Relaxed structures from a DFT study of Au on Hf's site in HfZrO4 (Pc)

They can include metastable forms and reference structures, such as a clean host or a free molecule. Learned potentials proposed many of the starting structures, and made any amorphous part.

A periodic cell (AuHf23O96Zr24, charge -1), relaxed in DD-r2SCAN (20.5% exact exchange):
144
Lattice="-5.2573 -10.0683 5.0593 -5.2122 5.0342 -10.1186 5.2723 -5.0342 -10.1186" pbc="T T T"
Zr -0.108 -1.178 -17.713
O -1.369 -4.835 -16.422
O -1.339 0.203 -16.435
O -0.67 -2.146 -15.854
Hf -2.409 -6.217 -15.176
Hf 0.206 -3.848 -15.177
Hf -2.417 -1.138 -15.165
O -3.79 -5.211 -13.924
O -1.174 -4.83 -13.909
O -3.816 -0.205 -13.912
O -1.208 0.262 -13.897
O -4.515 -7.909 -13.366
O -4.501 -2.877 -13.368
O -1.895 -2.129 -13.352
O -1.904 -7.179 -13.345
O 0.722 -2.864 -13.344
Zr -2.752 -8.908 -12.685
Zr -5.376 -6.151 -12.657
Zr -0.122 -6.206 -12.645
Zr -2.725 -3.855 -12.648
Zr 2.505 -3.852 -12.646
Zr -0.127 -1.158 -12.644
Zr -2.765 1.179 -12.535
O -3.979 -10.259 -11.405
O -1.364 -9.868 -11.397
O -3.908 -5.26 -11.383
O 1.268 -5.232 -11.371
O 3.89 -4.853 -11.383
O -1.335 -4.83 -11.369
O -3.97 -0.191 -11.363
O -1.325 0.213 -11.336
O -3.33 -7.896 -10.81
O -5.967 -7.19 -10.8
O -0.682 -7.214 -10.823
O -3.292 -2.857 -10.827
O 1.951 -2.869 -10.822
O -0.672 -2.167 -10.821
O -5.866 -2.105 -10.748
O -3.301 2.065 -10.589
Hf -2.406 -11.237 -10.146
Hf -5.034 -8.914 -10.126
Hf 0.201 -8.911 -10.132
Hf -2.409 -6.207 -10.124
Hf 2.83 -6.201 -10.117
Hf -5.014 -3.879 -10.149
Hf 0.214 -3.861 -10.113
Hf -2.408 -1.165 -10.098
Hf -5.073 1.149 -10.073
Au -7.569 -6.381 -9.927
O -3.824 -10.254 -8.891
O -1.186 -9.891 -8.883
O -3.797 -5.223 -8.862
O 1.45 -5.214 -8.851
O -6.459 -4.988 -8.928
O -1.17 -4.854 -8.854
O 4.06 -4.836 -8.863
O -3.825 -0.231 -8.837
O -6.452 0.17 -8.826
O -1.181 0.196 -8.839
O -1.905 -12.226 -8.319
O -4.579 -7.914 -8.294
O 0.7 -7.913 -8.303
O -1.914 -7.192 -8.295
O 3.321 -7.189 -8.301
O -4.574 -2.929 -8.261
O 0.718 -2.869 -8.301
O -7.156 -2.196 -8.281
O -1.928 -2.17 -8.312
O -4.6 2.109 -8.217
Zr -0.124 -11.27 -7.603
Zr -2.752 -8.897 -7.604
Zr 2.478 -8.892 -7.585
Zr -0.124 -6.204 -7.577
Zr -7.997 -3.919 -7.643
Zr -2.754 -3.866 -7.586
Zr 2.503 -3.818 -7.59
Zr -5.38 -1.201 -7.566
Zr -0.137 -1.169 -7.57
Zr -2.778 1.187 -7.593
O -7.203 -7.085 -7.459
Zr -5.34 -6.226 -7.494
O -1.361 -9.882 -6.366
O -9.223 -5.236 -6.367
O -3.975 -10.262 -6.345
O 1.24 -10.256 -6.322
O -3.958 -5.221 -6.304
O 1.248 -5.169 -6.313
O -1.37 -4.842 -6.304
O -6.55 -4.743 -6.342
O -4.031 -0.182 -6.303
O -1.455 0.179 -6.31
O -0.688 -12.259 -5.793
O -3.276 -7.903 -5.788
O 1.924 -7.861 -5.777
O -0.68 -7.197 -5.757
O -8.549 -2.869 -5.78
O -3.32 -2.847 -5.773
O 1.922 -2.83 -5.739
O -0.698 -2.167 -5.743
O -5.919 -2.133 -5.709
O -3.325 2.179 -5.745
O -5.749 -7.08 -5.472
Hf -7.625 -6.25 -5.152
Hf 0.211 -13.943 -5.072
Hf -2.419 -11.23 -5.091
Hf 0.197 -8.892 -5.07
Hf -5.051 -3.854 -5.057
Hf -2.454 -1.164 -5.055
Hf -5.005 -8.899 -5.011
Hf -2.422 -6.211 -5.038
Hf 0.187 -3.853 -5.025
O -1.193 -9.903 -3.876
O -9.06 -5.253 -3.851
O -3.797 -10.264 -3.84
O -3.818 -5.206 -3.802
O -6.465 -4.822 -3.823
O -1.204 -4.84 -3.785
O -3.824 -0.176 -3.79
O -1.196 0.187 -3.804
O -1.909 -12.211 -3.258
O -4.505 -7.903 -3.217
O -7.202 -7.167 -3.202
O -1.913 -7.191 -3.223
O -4.545 -2.868 -3.228
O 0.706 -2.902 -3.184
O -1.927 -2.163 -3.235
Zr -5.405 -6.218 -2.583
Zr -2.753 -8.929 -2.478
Zr -0.148 -6.224 -2.515
Zr -2.775 -3.865 -2.515
Zr -0.158 -1.187 -2.546
O -4.163 -10.093 -1.397
O -1.159 -9.657 -1.41
O -4.02 -5.234 -1.268
O -1.395 -4.835 -1.247
O -3.294 -7.903 -0.653
O -5.949 -7.207 -0.724
O -3.328 -2.863 -0.689
O -0.695 -2.176 -0.687
Hf -5.084 -8.904 -0.037
Hf -2.438 -6.218 0.01
O -3.833 -10.369 1.16
O -3.844 -5.24 1.26
O -4.558 -7.976 1.823

A periodic cell (AuHf23O96Zr24, charge +1), relaxed in r2SCAN:
144
Lattice="-5.2808 -10.1022 5.078 -5.2348 5.0511 -10.1561 5.2962 -5.0511 -10.1561" pbc="T T T"
Zr -0.063 -1.209 -17.765
O -1.555 -5.051 -16.627
O -1.335 0.081 -16.462
O -0.572 -2.289 -15.876
Hf -2.438 -6.232 -15.253
Hf -2.407 -1.222 -15.195
Au 0.468 -3.812 -15.004
O -1.047 -4.839 -14.072
O -3.752 -5.21 -13.955
O -3.795 -0.202 -13.974
O -1.177 0.214 -13.948
O -4.508 -7.914 -13.429
O -1.889 -7.165 -13.389
O -4.53 -2.869 -13.413
O -1.896 -2.143 -13.378
O 0.693 -2.893 -13.241
Zr -2.74 -8.896 -12.69
Zr -5.375 -6.233 -12.679
Zr -0.106 -6.247 -12.676
Zr -2.752 -3.838 -12.68
Zr -2.761 1.19 -12.692
Zr 2.617 -3.84 -12.608
Zr -0.151 -1.097 -12.641
O -1.368 -4.856 -11.454
O -3.971 -10.295 -11.403
O -1.35 -9.88 -11.408
O -4.014 -5.233 -11.405
O 1.289 -5.242 -11.423
O 3.912 -4.88 -11.374
O -4.01 -0.194 -11.402
O -1.386 0.201 -11.394
O -3.32 -7.911 -10.859
O -5.963 -7.278 -10.882
O -0.681 -7.225 -10.861
O -3.321 -2.863 -10.858
O 1.941 -2.843 -10.864
O -5.97 -2.204 -10.898
O -3.318 2.193 -10.869
O -0.689 -2.172 -10.828
Hf -2.432 -6.212 -10.164
Hf 0.213 -3.874 -10.164
Hf -5.059 1.166 -10.156
Hf -2.396 -11.196 -10.126
Hf -5.056 -8.937 -10.147
Hf 0.217 -8.914 -10.149
Hf 2.849 -6.248 -10.126
Hf -5.075 -3.87 -10.143
Hf -2.435 -1.18 -10.135
O -3.829 -10.299 -8.863
O -1.19 -9.899 -8.883
O -3.817 -5.249 -8.89
O 1.462 -5.234 -8.894
O -6.443 -4.882 -8.89
O -1.183 -4.852 -8.916
O 4.106 -4.869 -8.859
O -3.809 -0.207 -8.854
O -6.445 0.186 -8.927
O -1.184 0.201 -8.874
O -7.184 -2.207 -8.398
O -4.523 2.171 -8.354
O -1.935 -12.25 -8.328
O -4.563 -7.941 -8.334
O 0.704 -7.922 -8.347
O -7.19 -7.217 -8.328
O -1.931 -7.205 -8.34
O 3.372 -7.227 -8.317
O -4.56 -2.885 -8.344
O 0.731 -2.891 -8.334
O -1.911 -2.161 -8.321
Zr -0.133 -11.282 -7.6
Zr -2.772 -8.893 -7.591
Zr 2.491 -8.933 -7.608
Zr -5.4 -6.234 -7.608
Zr -0.136 -6.223 -7.628
Zr -8.029 -3.873 -7.62
Zr -2.781 -3.864 -7.635
Zr 2.52 -3.889 -7.598
Zr -5.462 -1.177 -7.597
Zr -0.12 -1.19 -7.618
Zr -2.768 1.174 -7.625
O -4.038 -10.268 -6.303
O 1.15 -10.278 -6.311
O -1.424 -9.912 -6.321
O 1.252 -5.258 -6.34
O -9.287 -5.244 -6.322
O -4.019 -5.222 -6.337
O -6.662 -4.872 -6.334
O -1.388 -4.845 -6.349
O -4.151 -0.063 -6.329
O -1.419 0.166 -6.328
O -0.736 -12.327 -5.807
O -3.346 -7.889 -5.785
O 1.945 -7.926 -5.774
O -5.969 -7.231 -5.766
O -0.706 -7.234 -5.803
O -8.621 -2.856 -5.811
O 1.945 -2.884 -5.782
O -3.353 -2.814 -5.822
O -5.99 -2.232 -5.797
O -0.682 -2.196 -5.773
O -3.275 2.172 -5.69
Hf 0.197 -13.981 -5.062
Hf -2.44 -11.261 -5.053
Hf 0.175 -8.911 -5.065
Hf -7.713 -6.225 -5.073
Hf -2.439 -6.209 -5.086
Hf -5.082 -3.877 -5.086
Hf 0.205 -3.904 -5.091
Hf -2.388 -1.216 -5.076
Hf -5.078 -8.904 -5.048
O -3.82 -10.28 -3.789
O -1.177 -9.924 -3.8
O -9.086 -5.233 -3.796
O -3.826 -5.234 -3.81
O -1.199 -4.852 -3.821
O -6.462 -4.844 -3.805
O -3.778 -0.135 -3.815
O -1.168 0.19 -3.784
O -1.922 -12.285 -3.258
O -1.932 -7.222 -3.28
O -4.548 -2.86 -3.28
O 0.69 -2.897 -3.263
O -1.947 -2.142 -3.26
O -4.57 -7.927 -3.244
O -7.211 -7.21 -3.236
Zr -2.778 -8.907 -2.515
Zr -5.416 -6.223 -2.534
Zr -0.156 -6.229 -2.538
Zr -2.778 -3.877 -2.537
Zr -0.123 -1.194 -2.524
O -4.037 -5.234 -1.26
O -1.406 -4.865 -1.275
O -4.051 -10.295 -1.243
O -1.416 -9.93 -1.249
O -3.374 -7.904 -0.717
O -6.022 -7.241 -0.712
O -3.348 -2.861 -0.711
O -0.718 -2.207 -0.712
Hf -2.462 -11.286 0.006
Hf -5.097 -8.922 0.008
Hf -2.461 -6.222 -0.008
O -3.837 -10.295 1.273
O -3.852 -5.249 1.269
O -4.592 -7.934 1.815

A periodic cell (AuHf23O96Zr24, net moment 1 μB), relaxed in r2SCAN:
144
Lattice="-5.2808 -10.1022 5.078 -5.2348 5.0511 -10.1561 5.2962 -5.0511 -10.1561" pbc="T T T"
Zr -0.106 -1.183 -17.776
O -1.371 -4.854 -16.484
O -1.344 0.2 -16.49
O -0.673 -2.172 -15.925
Hf -2.415 -6.23 -15.235
Hf 0.215 -3.87 -15.234
Hf -2.416 -1.16 -15.235
O -3.803 -5.238 -13.973
O -1.17 -4.854 -13.964
O -3.828 -0.231 -13.959
O -1.198 0.226 -13.955
O -4.547 -7.933 -13.403
O -1.91 -7.208 -13.405
O -4.535 -2.903 -13.406
O 0.727 -2.885 -13.4
O -1.906 -2.152 -13.411
Zr -2.763 -8.919 -12.71
Zr -5.399 -6.176 -12.703
Zr -0.117 -6.227 -12.691
Zr -2.737 -3.875 -12.698
Zr 2.523 -3.87 -12.688
Zr -0.122 -1.185 -12.69
Zr -2.797 1.097 -12.636
O -3.999 -10.3 -11.43
O -1.378 -9.903 -11.424
O -3.946 -5.269 -11.418
O 1.267 -5.248 -11.405
O -1.351 -4.851 -11.407
O 3.899 -4.87 -11.412
O -4.002 -0.204 -11.4
O -1.361 0.183 -11.392
O -3.351 -7.914 -10.857
O -0.694 -7.245 -10.868
O -3.31 -2.866 -10.867
O 1.957 -2.872 -10.859
O -0.675 -2.187 -10.854
O -5.976 -7.213 -10.81
O -5.914 -2.135 -10.806
O -3.32 2.144 -10.775
Hf -2.421 -11.278 -10.176
Hf -5.048 -8.961 -10.153
Hf 0.201 -8.932 -10.161
Hf -2.415 -6.226 -10.161
Hf -5.037 -3.881 -10.195
Hf 2.836 -6.223 -10.149
Hf 0.217 -3.878 -10.146
Hf -2.419 -1.183 -10.135
Hf -5.075 1.165 -10.133
Au -7.585 -6.372 -9.926
O -3.832 -10.297 -8.912
O -1.185 -9.923 -8.905
O -3.808 -5.243 -8.887
O 1.461 -5.235 -8.875
O -6.471 -4.948 -8.938
O -1.172 -4.866 -8.883
O 4.081 -4.85 -8.888
O -3.824 -0.212 -8.878
O -6.46 0.185 -8.87
O -1.18 0.196 -8.879
O -1.914 -12.273 -8.35
O -4.565 -7.943 -8.34
O 0.704 -7.937 -8.334
O -1.916 -7.216 -8.332
O 3.339 -7.211 -8.327
O -4.594 -2.933 -8.31
O 0.723 -2.881 -8.321
O -7.193 -2.184 -8.318
O -1.938 -2.173 -8.336
O -4.583 2.145 -8.302
O -7.193 -7.185 -7.895
Zr -0.127 -11.302 -7.626
Zr -2.759 -8.924 -7.63
Zr 2.493 -8.923 -7.617
Zr -5.32 -6.236 -7.564
Zr -0.124 -6.224 -7.601
Zr -8.034 -3.89 -7.633
Zr -2.761 -3.871 -7.609
Zr 2.521 -3.838 -7.616
Zr -5.4 -1.195 -7.606
Zr -0.131 -1.172 -7.605
Zr -2.777 1.187 -7.617
O -4.007 -10.295 -6.358
O -1.377 -9.915 -6.369
O -9.276 -5.249 -6.366
O -6.615 -4.822 -6.355
O 1.243 -10.292 -6.339
O -3.996 -5.236 -6.313
O 1.25 -5.174 -6.324
O -1.39 -4.863 -6.324
O -4.047 -0.186 -6.327
O -1.45 0.181 -6.326
O -0.696 -12.299 -5.803
O -3.324 -7.909 -5.816
O 1.925 -7.889 -5.797
O -0.692 -7.229 -5.774
O -8.594 -2.873 -5.787
O -3.337 -2.854 -5.792
O -5.961 -2.167 -5.759
O -0.699 -2.182 -5.772
O -3.343 2.191 -5.779
O -5.916 -7.207 -5.711
O 1.954 -2.842 -5.722
Hf 0.196 -13.981 -5.081
Hf -2.435 -11.27 -5.1
Hf -5.051 -8.94 -5.062
Hf 0.194 -8.927 -5.088
Hf -7.695 -6.233 -5.108
Hf -2.437 -6.235 -5.057
Hf -5.076 -3.863 -5.072
Hf -2.456 -1.171 -5.073
Hf 0.175 -3.861 -5.046
O -1.2 -9.927 -3.871
O -3.82 -10.298 -3.847
O -9.099 -5.25 -3.836
O -3.831 -5.228 -3.809
O -6.473 -4.853 -3.826
O -1.203 -4.86 -3.8
O -3.827 -0.182 -3.804
O -1.181 0.178 -3.808
O -1.925 -12.25 -3.259
O -4.55 -7.91 -3.289
O -7.219 -7.203 -3.25
O -4.569 -2.878 -3.251
O -1.934 -2.175 -3.251
O -1.934 -7.22 -3.239
O 0.703 -2.92 -3.214
Zr -5.416 -6.233 -2.56
Zr -2.782 -8.956 -2.5
Zr -0.165 -6.259 -2.528
Zr -2.787 -3.875 -2.525
Zr -0.157 -1.206 -2.536
O -4.164 -10.149 -1.371
O -1.233 -9.746 -1.368
O -4.044 -5.241 -1.259
O -1.406 -4.853 -1.25
O -3.336 -7.903 -0.685
O -5.986 -7.242 -0.73
O -3.351 -2.864 -0.694
O -0.713 -2.189 -0.692
Hf -5.105 -8.931 -0.029
Hf -2.454 -6.228 0.006
O -3.829 -10.374 1.194
O -3.855 -5.256 1.269
O -4.582 -7.995 1.832

A periodic cell (AuHf23O96Zr24, charge -1), relaxed in r2SCAN:
144
Lattice="-5.2808 -10.1022 5.078 -5.2348 5.0511 -10.1561 5.2962 -5.0511 -10.1561" pbc="T T T"
Zr -0.106 -1.182 -17.782
O -1.378 -4.849 -16.479
O -1.346 0.201 -16.494
O -0.672 -2.156 -15.91
Hf -2.417 -6.238 -15.235
Hf 0.209 -3.86 -15.235
Hf -2.427 -1.141 -15.225
O -3.801 -5.23 -13.977
O -1.173 -4.843 -13.96
O -3.83 -0.21 -13.964
O -1.21 0.266 -13.947
O -4.537 -7.937 -13.418
O -1.915 -7.2 -13.394
O -4.525 -2.89 -13.417
O 0.722 -2.875 -13.393
O -1.907 -2.133 -13.402
Zr -2.763 -8.939 -12.736
Zr -5.397 -6.171 -12.709
Zr -0.121 -6.226 -12.694
Zr -2.735 -3.868 -12.699
Zr 2.517 -3.864 -12.695
Zr -0.128 -1.16 -12.694
Zr -2.778 1.184 -12.584
O -3.998 -10.295 -11.445
O -1.372 -9.899 -11.437
O -3.924 -5.278 -11.424
O 1.272 -5.25 -11.41
O 3.904 -4.869 -11.422
O -1.343 -4.845 -11.408
O -3.989 -0.189 -11.404
O -1.333 0.217 -11.374
O -5.98 -7.22 -10.851
O -0.685 -7.241 -10.861
O -3.305 -2.862 -10.867
O 1.96 -2.876 -10.86
O -0.675 -2.176 -10.859
O -3.345 -7.921 -10.847
O -5.891 -2.112 -10.784
O -3.319 2.076 -10.624
Hf -2.415 -11.274 -10.187
Hf -5.055 -8.947 -10.166
Hf 0.203 -8.942 -10.173
Hf -2.418 -6.228 -10.165
Hf 2.844 -6.222 -10.157
Hf -5.03 -3.891 -10.191
Hf 0.217 -3.874 -10.154
Hf -2.415 -1.168 -10.138
Hf -5.095 1.152 -10.113
Au -7.598 -6.407 -9.965
O -6.48 -4.995 -8.957
O -3.838 -10.291 -8.924
O -1.187 -9.921 -8.916
O -3.809 -5.243 -8.897
O 1.461 -5.235 -8.885
O -1.171 -4.868 -8.886
O 4.083 -4.85 -8.897
O -3.837 -0.235 -8.87
O -6.475 0.173 -8.858
O -1.181 0.199 -8.87
O -1.917 -12.265 -8.351
O -4.604 -7.942 -8.325
O 0.699 -7.943 -8.335
O -1.927 -7.214 -8.326
O 3.333 -7.211 -8.333
O -4.599 -2.942 -8.292
O 0.718 -2.881 -8.335
O -7.192 -2.198 -8.309
O -1.941 -2.176 -8.343
O -4.623 2.114 -8.248
Zr -8.031 -3.93 -7.672
Zr -0.123 -11.307 -7.634
Zr -2.764 -8.927 -7.635
Zr 2.49 -8.922 -7.616
Zr -0.123 -6.226 -7.608
Zr -2.765 -3.881 -7.617
Zr 2.517 -3.833 -7.625
Zr -5.402 -1.205 -7.596
Zr -0.136 -1.175 -7.6
Zr -2.789 1.191 -7.624
O -7.24 -7.101 -7.476
Zr -5.363 -6.247 -7.524
O -3.995 -10.297 -6.364
O -1.371 -9.914 -6.387
O -9.267 -5.252 -6.387
O -6.581 -4.754 -6.36
O 1.242 -10.29 -6.343
O -3.979 -5.241 -6.324
O 1.25 -5.189 -6.335
O -1.38 -4.858 -6.324
O -4.052 -0.183 -6.322
O -1.465 0.18 -6.329
O -0.692 -12.303 -5.813
O -3.291 -7.928 -5.807
O 1.933 -7.885 -5.796
O -0.683 -7.224 -5.776
O -8.588 -2.874 -5.797
O -3.335 -2.854 -5.794
O 1.931 -2.853 -5.764
O -0.7 -2.177 -5.761
O -3.339 2.189 -5.764
O -5.944 -2.142 -5.727
O -5.775 -7.107 -5.488
Hf -7.656 -6.272 -5.174
Hf 0.214 -13.99 -5.093
Hf -2.429 -11.268 -5.113
Hf 0.199 -8.922 -5.092
Hf -2.432 -6.234 -5.059
Hf -5.072 -3.866 -5.079
Hf -2.464 -1.168 -5.076
Hf -5.025 -8.93 -5.029
Hf 0.187 -3.869 -5.046
O -3.809 -10.302 -3.852
O -1.195 -9.934 -3.892
O -9.096 -5.274 -3.866
O -3.831 -5.226 -3.817
O -1.206 -4.855 -3.798
O -6.49 -4.835 -3.837
O -3.835 -0.179 -3.804
O -1.197 0.191 -3.817
O -1.921 -12.25 -3.272
O -4.527 -7.932 -3.227
O -7.237 -7.19 -3.214
O -1.925 -7.215 -3.234
O -4.569 -2.88 -3.24
O 0.708 -2.911 -3.2
O -1.939 -2.169 -3.247
Zr -5.428 -6.239 -2.596
Zr -0.159 -1.19 -2.557
Zr -2.764 -8.961 -2.487
Zr -0.148 -6.246 -2.527
Zr -2.787 -3.879 -2.527
O -4.184 -10.128 -1.396
O -1.164 -9.685 -1.411
O -4.041 -5.253 -1.271
O -1.405 -4.851 -1.248
O -3.309 -7.927 -0.652
O -5.977 -7.232 -0.726
O -3.344 -2.871 -0.69
O -0.699 -2.187 -0.687
Hf -5.108 -8.931 -0.038
Hf -2.446 -6.239 0.009
O -3.851 -10.398 1.169
O -3.857 -5.26 1.264
O -4.582 -8.003 1.831
